Relaxed crystal structures

ThSiO4 (I41/a), relaxed in HSE06:
{"group": "I4_1/a", "origin": 2, "cell": {"a": 4.992, "c": 11.515}, "sites": [["Th", "4b", 0, 0.25, 0.625], ["Si", "4a", 0, 0.25, 0.125], ["O", "16f", 0.1311, 0.0018, 0.1997]]}
